Relaxed structures from a DFT study of these cases:
- a 2-atom In cluster on Co(0001)
- a single In adatom on Co(0001)
- a 3-atom In cluster on Co(0001)
- a 4-atom In cluster on Co(0001)

They can include metastable forms and reference structures, such as a clean host or a free molecule. Learned potentials proposed many of the starting structures, and made any amorphous part.

A slab (Co64In, net moment 111 μB), relaxed in RPBE with the first 32 atoms held:
65
Lattice="10.0624 0 0 5.0312 8.7143 0 0 0 25.014" pbc="T T F"
Co 0 0 2.042
Co 2.516 0 2.042
Co 5.031 0 2.042
Co 7.547 0 2.042
Co 1.258 2.179 2.042
Co 3.773 2.179 2.042
Co 6.289 2.179 2.042
Co 8.804 2.179 2.042
Co 2.516 4.357 2.042
Co 5.031 4.357 2.042
Co 7.547 4.357 2.042
Co 10.062 4.357 2.042
Co 3.773 6.536 2.042
Co 6.289 6.536 2.042
Co 8.804 6.536 2.042
Co 11.32 6.536 2.042
Co 2.516 1.452 4.087
Co 5.031 1.452 4.087
Co 7.547 1.452 4.087
Co 10.062 1.452 4.087
Co 3.773 3.631 4.087
Co 6.289 3.631 4.087
Co 8.804 3.631 4.087
Co 11.32 3.631 4.087
Co 5.031 5.81 4.087
Co 7.547 5.81 4.087
Co 10.062 5.81 4.087
Co 12.578 5.81 4.087
Co 6.289 7.988 4.087
Co 8.804 7.988 4.087
Co 11.32 7.988 4.087
Co 13.836 7.988 4.087
Co 5.033 0.001 6.173
Co 7.547 0 6.17
Co 10.061 0.001 6.173
Co 1.257 2.178 6.172
Co 3.775 2.178 6.172
Co 6.289 2.177 6.173
Co 8.805 2.178 6.173
Co 2.516 4.359 6.172
Co 5.033 4.358 6.174
Co 7.547 4.356 6.174
Co 10.061 4.359 6.174
Co 6.288 6.537 6.173
Co 8.806 6.537 6.174
Co 11.322 6.537 6.173
Co 13.835 6.537 6.173
Co 7.547 8.713 6.175
Co 2.516 1.444 8.148
Co 5.022 1.458 8.142
Co 7.547 1.454 8.13
Co 10.072 1.458 8.142
Co 3.782 3.635 8.147
Co 6.286 3.631 8.138
Co 8.808 3.631 8.138
Co 11.311 3.637 8.145
Co 5.03 5.807 8.138
Co 7.547 5.81 8.136
Co 10.064 5.807 8.138
Co 12.578 5.799 8.143
Co 6.291 7.991 8.138
Co 8.803 7.992 8.138
Co 11.319 7.987 8.13
Co 13.837 7.987 8.13
In 2.496 2.921 10.523

A slab (Co64In, net moment 110.9 μB), relaxed in RPBE with the first 32 atoms held:
65
Lattice="10.0624 0 0 5.0312 8.7143 0 0 0 25.014" pbc="T T F"
Co 0 0 2.042
Co 2.516 0 2.042
Co 5.031 0 2.042
Co 7.547 0 2.042
Co 1.258 2.179 2.042
Co 3.773 2.179 2.042
Co 6.289 2.179 2.042
Co 8.804 2.179 2.042
Co 2.516 4.357 2.042
Co 5.031 4.357 2.042
Co 7.547 4.357 2.042
Co 10.062 4.357 2.042
Co 3.773 6.536 2.042
Co 6.289 6.536 2.042
Co 8.804 6.536 2.042
Co 11.32 6.536 2.042
Co 2.516 1.452 4.087
Co 5.031 1.452 4.087
Co 7.547 1.452 4.087
Co 10.062 1.452 4.087
Co 3.773 3.631 4.087
Co 6.289 3.631 4.087
Co 8.804 3.631 4.087
Co 11.32 3.631 4.087
Co 5.031 5.81 4.087
Co 7.547 5.81 4.087
Co 10.062 5.81 4.087
Co 12.578 5.81 4.087
Co 6.289 7.988 4.087
Co 8.804 7.988 4.087
Co 11.32 7.988 4.087
Co 13.836 7.988 4.087
Co 0.001 0.001 6.171
Co 2.516 0 6.172
Co 5.031 0.001 6.171
Co 7.547 0.001 6.177
Co 1.258 2.179 6.171
Co 3.775 2.179 6.172
Co 6.29 2.176 6.171
Co 8.804 2.176 6.171
Co 2.516 4.357 6.171
Co 5.03 4.36 6.171
Co 7.547 4.358 6.172
Co 10.065 4.36 6.171
Co 3.775 6.536 6.177
Co 6.287 6.537 6.171
Co 8.808 6.537 6.171
Co 11.32 6.536 6.177
Co 2.516 1.453 8.131
Co 5.035 1.456 8.135
Co 7.547 1.464 8.15
Co 10.059 1.456 8.135
Co 3.778 3.633 8.135
Co 6.282 3.627 8.139
Co 8.813 3.627 8.139
Co 11.316 3.633 8.135
Co 5.042 5.804 8.15
Co 7.547 5.819 8.14
Co 10.053 5.804 8.15
Co 12.579 5.809 8.136
Co 6.29 7.984 8.135
Co 8.804 7.984 8.135
Co 11.32 7.989 8.136
Co 13.837 7.989 8.136
In 7.548 4.359 10.529

A slab (Co64In, net moment 116.8 μB), relaxed in r2SCAN+rVV10 with the first 32 atoms held:
65
Lattice="9.8556 0 0 4.9278 8.5352 0 0 0 24.5" pbc="T T F"
Co 0 0 2
Co 2.464 0 2
Co 4.928 0 2
Co 7.392 0 2
Co 1.232 2.134 2
Co 3.695 2.134 2
Co 6.16 2.134 2
Co 8.623 2.134 2
Co 2.464 4.268 2
Co 4.928 4.268 2
Co 7.392 4.268 2
Co 9.855 4.268 2
Co 3.695 6.402 2
Co 6.16 6.402 2
Co 8.623 6.402 2
Co 11.087 6.402 2
Co 2.464 1.422 4.003
Co 4.928 1.422 4.003
Co 7.392 1.422 4.003
Co 9.855 1.422 4.003
Co 3.695 3.556 4.003
Co 6.16 3.556 4.003
Co 8.623 3.556 4.003
Co 11.087 3.556 4.003
Co 4.928 5.691 4.003
Co 7.392 5.691 4.003
Co 9.855 5.691 4.003
Co 12.32 5.691 4.003
Co 6.16 7.824 4.003
Co 8.623 7.824 4.003
Co 11.087 7.824 4.003
Co 13.552 7.824 4.003
Co 4.929 0.002 6.071
Co 7.392 0 6.066
Co 9.855 0.002 6.072
Co 1.235 2.135 6.071
Co 3.693 2.135 6.072
Co 6.159 2.132 6.071
Co 8.625 2.132 6.072
Co 2.464 4.265 6.072
Co 4.932 4.27 6.072
Co 7.392 4.267 6.075
Co 9.851 4.27 6.072
Co 6.159 6.402 6.075
Co 8.624 6.402 6.075
Co 11.09 6.401 6.072
Co 13.549 6.401 6.072
Co 7.392 8.531 6.072
Co 2.464 1.402 8.01
Co 4.912 1.432 8.005
Co 7.392 1.426 7.988
Co 9.872 1.432 8.006
Co 3.714 3.566 8.009
Co 6.158 3.555 8.001
Co 8.626 3.555 8.001
Co 11.069 3.567 8.008
Co 4.926 5.689 8.001
Co 7.392 5.69 8.001
Co 9.858 5.689 8.001
Co 12.319 5.671 8.006
Co 6.16 7.827 8.001
Co 8.624 7.826 8.001
Co 11.085 7.822 7.988
Co 13.554 7.822 7.988
In 2.457 2.85 10.276

A slab (Co64In2, net moment 110.9 μB), relaxed in RPBE with the first 32 atoms held:
66
Lattice="10.0624 0 0 5.0312 8.7143 0 0 0 25.014" pbc="T T F"
Co 0 0 2.042
Co 2.516 0 2.042
Co 5.031 0 2.042
Co 7.547 0 2.042
Co 1.258 2.179 2.042
Co 3.773 2.179 2.042
Co 6.289 2.179 2.042
Co 8.804 2.179 2.042
Co 2.516 4.357 2.042
Co 5.031 4.357 2.042
Co 7.547 4.357 2.042
Co 10.062 4.357 2.042
Co 3.773 6.536 2.042
Co 6.289 6.536 2.042
Co 8.804 6.536 2.042
Co 11.32 6.536 2.042
Co 2.516 1.452 4.087
Co 5.031 1.452 4.087
Co 7.547 1.452 4.087
Co 10.062 1.452 4.087
Co 3.773 3.631 4.087
Co 6.289 3.631 4.087
Co 8.804 3.631 4.087
Co 11.32 3.631 4.087
Co 5.031 5.81 4.087
Co 7.547 5.81 4.087
Co 10.062 5.81 4.087
Co 12.578 5.81 4.087
Co 6.289 7.988 4.087
Co 8.804 7.988 4.087
Co 11.32 7.988 4.087
Co 13.836 7.988 4.087
Co 2.518 0.005 6.177
Co 5.036 0.001 6.177
Co 7.547 0 6.176
Co 10.059 0.003 6.172
Co 3.775 2.176 6.174
Co 6.291 2.179 6.181
Co 8.806 2.179 6.182
Co 11.319 2.178 6.176
Co 5.037 4.36 6.171
Co 7.55 4.358 6.184
Co 10.062 4.359 6.178
Co 12.575 4.36 6.171
Co 6.291 6.53 6.171
Co 8.806 6.532 6.176
Co 11.324 6.538 6.18
Co 13.835 6.536 6.182
Co 7.548 1.453 8.135
Co 3.788 3.646 8.128
Co 6.285 3.63 8.143
Co 8.807 3.629 8.141
Co 11.319 3.629 8.143
Co 5.034 5.808 8.144
Co 10.062 5.811 8.139
Co 6.277 7.97 8.125
Co 8.812 7.984 8.14
Co 11.318 7.989 8.139
Co 13.837 7.987 8.138
Co 10.078 1.447 8.154
Co 2.519 1.455 8.16
Co 5.023 1.454 8.155
Co 7.548 5.823 8.159
Co 12.579 5.797 8.152
In 2.719 3.056 10.523
In 7.342 8.563 10.522

A slab (Co64In2, net moment 110.9 μB), relaxed in RPBE with the first 32 atoms held:
66
Lattice="10.0624 0 0 5.0312 8.7143 0 0 0 25.014" pbc="T T F"
Co 0 0 2.042
Co 2.516 0 2.042
Co 5.031 0 2.042
Co 7.547 0 2.042
Co 1.258 2.179 2.042
Co 3.773 2.179 2.042
Co 6.289 2.179 2.042
Co 8.804 2.179 2.042
Co 2.516 4.357 2.042
Co 5.031 4.357 2.042
Co 7.547 4.357 2.042
Co 10.062 4.357 2.042
Co 3.773 6.536 2.042
Co 6.289 6.536 2.042
Co 8.804 6.536 2.042
Co 11.32 6.536 2.042
Co 2.516 1.452 4.087
Co 5.031 1.452 4.087
Co 7.547 1.452 4.087
Co 10.062 1.452 4.087
Co 3.773 3.631 4.087
Co 6.289 3.631 4.087
Co 8.804 3.631 4.087
Co 11.32 3.631 4.087
Co 5.031 5.81 4.087
Co 7.547 5.81 4.087
Co 10.062 5.81 4.087
Co 12.578 5.81 4.087
Co 6.289 7.988 4.087
Co 8.804 7.988 4.087
Co 11.32 7.988 4.087
Co 13.836 7.988 4.087
Co 2.52 0.002 6.171
Co 5.03 0 6.181
Co 7.547 0.001 6.178
Co 10.06 0.003 6.171
Co 3.774 2.176 6.171
Co 6.29 2.179 6.178
Co 8.805 2.179 6.173
Co 11.319 2.181 6.178
Co 5.034 4.357 6.172
Co 7.548 4.353 6.171
Co 10.063 4.355 6.178
Co 12.576 4.356 6.168
Co 3.775 6.538 6.172
Co 6.286 6.534 6.172
Co 8.809 6.539 6.17
Co 11.318 6.537 6.171
Co 2.518 1.451 8.14
Co 5.03 1.456 8.141
Co 7.547 1.453 8.135
Co 10.065 1.451 8.137
Co 3.773 3.62 8.136
Co 8.805 3.634 8.137
Co 7.562 5.805 8.13
Co 10.063 5.812 8.14
Co 12.568 5.815 8.136
Co 6.292 8.002 8.132
Co 11.322 7.985 8.141
Co 6.287 3.643 8.154
Co 11.332 3.638 8.152
Co 5.032 5.811 8.159
Co 8.794 7.982 8.162
Co 13.845 7.98 8.154
In 3.638 5.011 10.517
In 6.464 6.617 10.521

A slab (Co64In2, net moment 116.1 μB), relaxed in r2SCAN+rVV10 with the first 32 atoms held:
66
Lattice="9.8556 0 0 4.9278 8.5352 0 0 0 24.5" pbc="T T F"
Co 0 0 2
Co 2.464 0 2
Co 4.928 0 2
Co 7.392 0 2
Co 1.232 2.134 2
Co 3.695 2.134 2
Co 6.16 2.134 2
Co 8.623 2.134 2
Co 2.464 4.268 2
Co 4.928 4.268 2
Co 7.392 4.268 2
Co 9.855 4.268 2
Co 3.695 6.402 2
Co 6.16 6.402 2
Co 8.623 6.402 2
Co 11.087 6.402 2
Co 2.464 1.422 4.003
Co 4.928 1.422 4.003
Co 7.392 1.422 4.003
Co 9.855 1.422 4.003
Co 3.695 3.556 4.003
Co 6.16 3.556 4.003
Co 8.623 3.556 4.003
Co 11.087 3.556 4.003
Co 4.928 5.691 4.003
Co 7.392 5.691 4.003
Co 9.855 5.691 4.003
Co 12.32 5.691 4.003
Co 6.16 7.824 4.003
Co 8.623 7.824 4.003
Co 11.087 7.824 4.003
Co 13.552 7.824 4.003
Co 2.468 0.002 6.073
Co 9.851 0.002 6.069
Co 3.694 2.128 6.07
Co 6.158 2.134 6.078
Co 8.621 2.132 6.072
Co 11.083 2.135 6.075
Co 2.463 4.267 6.068
Co 4.926 4.267 6.072
Co 7.391 4.262 6.069
Co 9.854 4.264 6.075
Co 3.695 6.4 6.072
Co 6.159 6.401 6.063
Co 8.627 6.404 6.073
Co 11.081 6.403 6.07
Co 9.852 8.533 6.083
Co 12.319 8.534 6.078
Co 2.464 1.418 8
Co 4.925 1.423 8.004
Co 7.387 1.42 7.994
Co 9.858 1.419 7.996
Co 3.694 3.537 7.998
Co 6.149 3.571 8.014
Co 8.622 3.56 7.996
Co 11.101 3.564 8.013
Co 4.939 5.697 8.014
Co 7.403 5.684 7.99
Co 9.852 5.692 8.001
Co 12.301 5.699 7.998
Co 6.159 7.835 7.992
Co 8.611 7.816 8.031
Co 11.086 7.821 8.004
Co 13.558 7.808 8.014
In 3.608 4.935 10.286
In 6.325 6.478 10.314

A slab (Co64In3, net moment 110.8 μB), relaxed in RPBE with the first 32 atoms held:
67
Lattice="10.0624 0 0 5.0312 8.7143 0 0 0 25.014" pbc="T T F"
Co 0 0 2.042
Co 2.516 0 2.042
Co 5.031 0 2.042
Co 7.547 0 2.042
Co 1.258 2.179 2.042
Co 3.773 2.179 2.042
Co 6.289 2.179 2.042
Co 8.804 2.179 2.042
Co 2.516 4.357 2.042
Co 5.031 4.357 2.042
Co 7.547 4.357 2.042
Co 10.062 4.357 2.042
Co 3.773 6.536 2.042
Co 6.289 6.536 2.042
Co 8.804 6.536 2.042
Co 11.32 6.536 2.042
Co 2.516 1.452 4.087
Co 5.031 1.452 4.087
Co 7.547 1.452 4.087
Co 10.062 1.452 4.087
Co 3.773 3.631 4.087
Co 6.289 3.631 4.087
Co 8.804 3.631 4.087
Co 11.32 3.631 4.087
Co 5.031 5.81 4.087
Co 7.547 5.81 4.087
Co 10.062 5.81 4.087
Co 12.578 5.81 4.087
Co 6.289 7.988 4.087
Co 8.804 7.988 4.087
Co 11.32 7.988 4.087
Co 13.836 7.988 4.087
Co 0.005 0 6.185
Co 2.511 0.002 6.171
Co 5.035 0.002 6.171
Co 3.774 2.18 6.174
Co 6.288 2.182 6.178
Co 8.81 2.181 6.171
Co 11.319 2.182 6.172
Co 2.517 4.359 6.178
Co 5.032 4.36 6.174
Co 7.549 4.357 6.172
Co 10.063 4.357 6.181
Co 6.288 6.542 6.172
Co 8.81 6.534 6.165
Co 11.322 6.538 6.181
Co 13.834 6.539 6.172
Co 12.58 8.712 6.171
Co 7.564 1.445 8.13
Co 2.502 1.459 8.136
Co 10.062 1.454 8.144
Co 11.323 3.629 8.138
Co 5.02 5.821 8.135
Co 7.565 5.822 8.133
Co 10.06 5.814 8.142
Co 12.582 5.812 8.138
Co 8.804 7.968 8.131
Co 13.836 7.99 8.143
Co 5.025 1.453 8.158
Co 3.783 3.627 8.16
Co 6.288 3.639 8.159
Co 8.793 3.627 8.16
Co 6.302 7.982 8.176
Co 11.319 8.002 8.16
In 3.592 0.62 10.512
In 6.478 2.074 10.532
In 6.272 5.299 10.514

A slab (Co64In3, net moment 110.8 μB), relaxed in RPBE with the first 32 atoms held:
67
Lattice="10.0624 0 0 5.0312 8.7143 0 0 0 25.014" pbc="T T F"
Co 0 0 2.042
Co 2.516 0 2.042
Co 5.031 0 2.042
Co 7.547 0 2.042
Co 1.258 2.179 2.042
Co 3.773 2.179 2.042
Co 6.289 2.179 2.042
Co 8.804 2.179 2.042
Co 2.516 4.357 2.042
Co 5.031 4.357 2.042
Co 7.547 4.357 2.042
Co 10.062 4.357 2.042
Co 3.773 6.536 2.042
Co 6.289 6.536 2.042
Co 8.804 6.536 2.042
Co 11.32 6.536 2.042
Co 2.516 1.452 4.087
Co 5.031 1.452 4.087
Co 7.547 1.452 4.087
Co 10.062 1.452 4.087
Co 3.773 3.631 4.087
Co 6.289 3.631 4.087
Co 8.804 3.631 4.087
Co 11.32 3.631 4.087
Co 5.031 5.81 4.087
Co 7.547 5.81 4.087
Co 10.062 5.81 4.087
Co 12.578 5.81 4.087
Co 6.289 7.988 4.087
Co 8.804 7.988 4.087
Co 11.32 7.988 4.087
Co 13.836 7.988 4.087
Co 2.517 0.006 6.169
Co 5.035 0.003 6.175
Co 7.547 0.002 6.175
Co 10.058 0.005 6.171
Co 1.258 2.178 6.171
Co 3.776 2.179 6.176
Co 6.29 2.176 6.175
Co 8.806 2.18 6.181
Co 2.518 4.359 6.171
Co 5.028 4.356 6.169
Co 7.553 4.364 6.178
Co 10.063 4.358 6.169
Co 6.298 6.532 6.165
Co 8.803 6.529 6.178
Co 11.321 6.537 6.181
Co 13.831 6.54 6.171
Co 7.545 1.456 8.14
Co 6.307 3.627 8.13
Co 8.806 3.635 8.144
Co 11.31 3.638 8.136
Co 5.034 5.83 8.125
Co 10.061 5.808 8.144
Co 6.274 7.978 8.125
Co 8.819 7.977 8.13
Co 11.317 7.989 8.14
Co 13.838 7.988 8.139
Co 2.515 1.446 8.155
Co 5.028 1.456 8.166
Co 10.075 1.452 8.156
Co 3.78 3.636 8.156
Co 7.535 5.818 8.195
Co 12.586 5.801 8.156
In 2.418 2.96 10.522
In 5.303 4.465 10.523
In 7.595 8.425 10.523

A slab (Co64In3, net moment 115.4 μB), relaxed in r2SCAN+rVV10 with the first 32 atoms held:
67
Lattice="9.8556 0 0 4.9278 8.5352 0 0 0 24.5" pbc="T T F"
Co 0 0 2
Co 2.464 0 2
Co 4.928 0 2
Co 7.392 0 2
Co 1.232 2.134 2
Co 3.695 2.134 2
Co 6.16 2.134 2
Co 8.623 2.134 2
Co 2.464 4.268 2
Co 4.928 4.268 2
Co 7.392 4.268 2
Co 9.855 4.268 2
Co 3.695 6.402 2
Co 6.16 6.402 2
Co 8.623 6.402 2
Co 11.087 6.402 2
Co 2.464 1.422 4.003
Co 4.928 1.422 4.003
Co 7.392 1.422 4.003
Co 9.855 1.422 4.003
Co 3.695 3.556 4.003
Co 6.16 3.556 4.003
Co 8.623 3.556 4.003
Co 11.087 3.556 4.003
Co 4.928 5.691 4.003
Co 7.392 5.691 4.003
Co 9.855 5.691 4.003
Co 12.32 5.691 4.003
Co 6.16 7.824 4.003
Co 8.623 7.824 4.003
Co 11.087 7.824 4.003
Co 13.552 7.824 4.003
Co 0.003 -0.001 6.082
Co 2.459 0.004 6.073
Co 4.924 0 6.07
Co 3.691 2.134 6.07
Co 6.161 2.134 6.063
Co 8.63 2.137 6.067
Co 11.083 2.14 6.067
Co 2.464 4.269 6.075
Co 4.926 4.274 6.07
Co 7.391 4.272 6.07
Co 9.853 4.267 6.077
Co 6.155 6.405 6.073
Co 8.625 6.402 6.073
Co 11.087 6.405 6.077
Co 13.545 6.404 6.067
Co 12.321 8.53 6.067
Co 2.442 1.432 7.998
Co 4.94 1.427 8.005
Co 7.413 1.411 7.989
Co 9.85 1.425 7.999
Co 3.712 3.548 8.02
Co 6.162 3.545 8.005
Co 8.608 3.559 8.02
Co 11.086 3.561 7.997
Co 4.91 5.706 7.998
Co 7.404 5.703 8.005
Co 9.85 5.695 8.002
Co 12.315 5.691 7.997
Co 6.176 7.816 8.04
Co 8.62 7.808 8.005
Co 11.078 7.837 8.02
Co 13.548 7.829 8
In 3.565 0.782 10.272
In 6.409 1.988 10.341
In 6.037 5.052 10.274

A slab (Co64In4, net moment 110.7 μB), relaxed in RPBE with the first 32 atoms held:
68
Lattice="10.0624 0 0 5.0312 8.7143 0 0 0 25.014" pbc="T T F"
Co 0 0 2.042
Co 2.516 0 2.042
Co 5.031 0 2.042
Co 7.547 0 2.042
Co 1.258 2.179 2.042
Co 3.773 2.179 2.042
Co 6.289 2.179 2.042
Co 8.804 2.179 2.042
Co 2.516 4.357 2.042
Co 5.031 4.357 2.042
Co 7.547 4.357 2.042
Co 10.062 4.357 2.042
Co 3.773 6.536 2.042
Co 6.289 6.536 2.042
Co 8.804 6.536 2.042
Co 11.32 6.536 2.042
Co 2.516 1.452 4.087
Co 5.031 1.452 4.087
Co 7.547 1.452 4.087
Co 10.062 1.452 4.087
Co 3.773 3.631 4.087
Co 6.289 3.631 4.087
Co 8.804 3.631 4.087
Co 11.32 3.631 4.087
Co 5.031 5.81 4.087
Co 7.547 5.81 4.087
Co 10.062 5.81 4.087
Co 12.578 5.81 4.087
Co 6.289 7.988 4.087
Co 8.804 7.988 4.087
Co 11.32 7.988 4.087
Co 13.836 7.988 4.087
Co 5.032 0 6.179
Co 10.063 0.004 6.183
Co 3.776 2.178 6.172
Co 6.288 2.177 6.171
Co 8.81 2.184 6.171
Co 11.316 2.183 6.171
Co 5.032 4.363 6.174
Co 7.552 4.355 6.171
Co 10.063 4.355 6.195
Co 12.574 4.356 6.17
Co 3.781 6.535 6.175
Co 6.283 6.536 6.174
Co 8.812 6.54 6.171
Co 11.314 6.541 6.171
Co 7.546 8.706 6.169
Co 12.58 8.706 6.17
Co 2.492 1.432 8.117
Co 7.573 1.433 8.116
Co 10.063 1.453 8.145
Co 3.78 3.636 8.148
Co 6.284 3.631 8.148
Co 7.57 5.828 8.12
Co 12.555 5.828 8.119
Co 5.029 1.45 8.161
Co 8.792 3.627 8.169
Co 11.334 3.627 8.17
Co 5.034 5.81 8.177
Co 10.063 5.813 8.15
Co 6.291 7.977 8.158
Co 8.805 7.999 8.16
Co 11.321 8 8.163
Co 13.835 7.976 8.16
In 3.422 2.015 10.532
In 6.612 1.964 10.531
In 6.63 5.216 10.535
In 3.452 5.264 10.536

A slab (Co64In4, net moment 110.8 μB), relaxed in RPBE with the first 32 atoms held:
68
Lattice="10.0624 0 0 5.0312 8.7143 0 0 0 25.014" pbc="T T F"
Co 0 0 2.042
Co 2.516 0 2.042
Co 5.031 0 2.042
Co 7.547 0 2.042
Co 1.258 2.179 2.042
Co 3.773 2.179 2.042
Co 6.289 2.179 2.042
Co 8.804 2.179 2.042
Co 2.516 4.357 2.042
Co 5.031 4.357 2.042
Co 7.547 4.357 2.042
Co 10.062 4.357 2.042
Co 3.773 6.536 2.042
Co 6.289 6.536 2.042
Co 8.804 6.536 2.042
Co 11.32 6.536 2.042
Co 2.516 1.452 4.087
Co 5.031 1.452 4.087
Co 7.547 1.452 4.087
Co 10.062 1.452 4.087
Co 3.773 3.631 4.087
Co 6.289 3.631 4.087
Co 8.804 3.631 4.087
Co 11.32 3.631 4.087
Co 5.031 5.81 4.087
Co 7.547 5.81 4.087
Co 10.062 5.81 4.087
Co 12.578 5.81 4.087
Co 6.289 7.988 4.087
Co 8.804 7.988 4.087
Co 11.32 7.988 4.087
Co 13.836 7.988 4.087
Co 0.004 0.004 6.169
Co 3.783 2.181 6.166
Co 6.283 2.187 6.172
Co 8.81 2.18 6.176
Co 11.319 2.183 6.167
Co 2.516 4.353 6.177
Co 5.035 4.356 6.177
Co 7.549 4.354 6.185
Co 10.06 4.36 6.187
Co 6.291 6.533 6.179
Co 8.806 6.534 6.185
Co 11.314 6.537 6.181
Co 13.834 6.541 6.174
Co 7.554 8.71 6.169
Co 10.065 8.71 6.194
Co 12.577 8.71 6.174
Co 2.541 1.467 8.114
Co 5.031 1.451 8.148
Co 7.513 1.46 8.117
Co 3.771 3.63 8.147
Co 4.997 5.795 8.142
Co 12.565 5.789 8.135
Co 6.295 7.996 8.144
Co 10.082 1.455 8.155
Co 6.286 3.641 8.17
Co 8.799 3.619 8.167
Co 11.318 3.621 8.159
Co 7.55 5.8 8.155
Co 10.061 5.807 8.155
Co 8.799 7.986 8.166
Co 11.329 7.982 8.173
Co 13.865 8.015 8.151
In 1.603 0.872 10.532
In 6.114 6.435 10.536
In 12.847 7.005 10.539
In 8.569 1.491 10.558

A slab (Co64In4, net moment 110.7 μB), relaxed in RPBE with the first 32 atoms held:
68
Lattice="10.0624 0 0 5.0312 8.7143 0 0 0 25.014" pbc="T T F"
Co 0 0 2.042
Co 2.516 0 2.042
Co 5.031 0 2.042
Co 7.547 0 2.042
Co 1.258 2.179 2.042
Co 3.773 2.179 2.042
Co 6.289 2.179 2.042
Co 8.804 2.179 2.042
Co 2.516 4.357 2.042
Co 5.031 4.357 2.042
Co 7.547 4.357 2.042
Co 10.062 4.357 2.042
Co 3.773 6.536 2.042
Co 6.289 6.536 2.042
Co 8.804 6.536 2.042
Co 11.32 6.536 2.042
Co 2.516 1.452 4.087
Co 5.031 1.452 4.087
Co 7.547 1.452 4.087
Co 10.062 1.452 4.087
Co 3.773 3.631 4.087
Co 6.289 3.631 4.087
Co 8.804 3.631 4.087
Co 11.32 3.631 4.087
Co 5.031 5.81 4.087
Co 7.547 5.81 4.087
Co 10.062 5.81 4.087
Co 12.578 5.81 4.087
Co 6.289 7.988 4.087
Co 8.804 7.988 4.087
Co 11.32 7.988 4.087
Co 13.836 7.988 4.087
Co 0.005 0.007 6.166
Co 2.514 0.007 6.167
Co 5.032 0.001 6.179
Co 7.549 0 6.179
Co 1.26 2.18 6.191
Co 3.771 2.182 6.188
Co 6.291 2.18 6.179
Co 8.809 2.181 6.187
Co 2.517 4.358 6.192
Co 5.026 4.358 6.167
Co 7.555 4.358 6.167
Co 10.064 4.357 6.191
Co 3.771 6.53 6.167
Co 6.29 6.537 6.187
Co 8.81 6.531 6.167
Co 11.322 6.532 6.188
Co 11.321 3.632 8.144
Co 6.289 3.669 8.114
Co 5.028 5.808 8.15
Co 7.552 5.808 8.15
Co 6.29 7.993 8.15
Co 8.773 7.969 8.113
Co 13.869 7.97 8.114
Co 2.531 1.444 8.161
Co 7.546 1.448 8.177
Co 10.05 1.445 8.16
Co 5.036 1.453 8.177
Co 3.788 3.625 8.16
Co 8.79 3.623 8.161
Co 10.062 5.826 8.16
Co 12.579 5.828 8.162
Co 11.318 7.992 8.178
In 6.319 2.702 10.502
In 13.014 8.419 10.502
In 9.592 8.478 10.502
In 6.289 0.725 13.007

A slab (Co64In4, net moment 110.8 μB), relaxed in RPBE with the first 32 atoms held:
68
Lattice="10.0624 0 0 5.0312 8.7143 0 0 0 25.014" pbc="T T F"
Co 0 0 2.042
Co 2.516 0 2.042
Co 5.031 0 2.042
Co 7.547 0 2.042
Co 1.258 2.179 2.042
Co 3.773 2.179 2.042
Co 6.289 2.179 2.042
Co 8.804 2.179 2.042
Co 2.516 4.357 2.042
Co 5.031 4.357 2.042
Co 7.547 4.357 2.042
Co 10.062 4.357 2.042
Co 3.773 6.536 2.042
Co 6.289 6.536 2.042
Co 8.804 6.536 2.042
Co 11.32 6.536 2.042
Co 2.516 1.452 4.087
Co 5.031 1.452 4.087
Co 7.547 1.452 4.087
Co 10.062 1.452 4.087
Co 3.773 3.631 4.087
Co 6.289 3.631 4.087
Co 8.804 3.631 4.087
Co 11.32 3.631 4.087
Co 5.031 5.81 4.087
Co 7.547 5.81 4.087
Co 10.062 5.81 4.087
Co 12.578 5.81 4.087
Co 6.289 7.988 4.087
Co 8.804 7.988 4.087
Co 11.32 7.988 4.087
Co 13.836 7.988 4.087
Co 2.517 0.005 6.152
Co 5.044 -0.001 6.177
Co 7.548 0 6.22
Co 10.052 -0.001 6.176
Co 3.778 2.178 6.174
Co 6.297 2.171 6.177
Co 8.799 2.171 6.176
Co 11.318 2.178 6.174
Co 5.03 4.356 6.154
Co 7.548 4.36 6.175
Co 10.067 4.356 6.154
Co 12.58 4.362 6.174
Co 6.292 6.535 6.174
Co 8.805 6.535 6.173
Co 11.326 6.546 6.178
Co 13.834 6.546 6.178
Co 2.517 1.448 8.133
Co 3.78 3.635 8.133
Co 6.262 3.632 8.127
Co 8.835 3.631 8.125
Co 11.316 3.635 8.133
Co 5.02 5.785 8.128
Co 10.076 5.784 8.126
Co 6.306 8.015 8.123
Co 8.789 8.015 8.123
Co 5.036 1.451 8.153
Co 7.548 1.476 8.191
Co 10.06 1.451 8.153
Co 7.55 5.814 8.196
Co 12.579 5.814 8.154
Co 11.3 7.976 8.196
Co 13.858 7.977 8.194
In 7.555 3.805 10.481
In 5.774 6.856 10.482
In 9.358 6.87 10.481
In 7.57 5.855 12.939
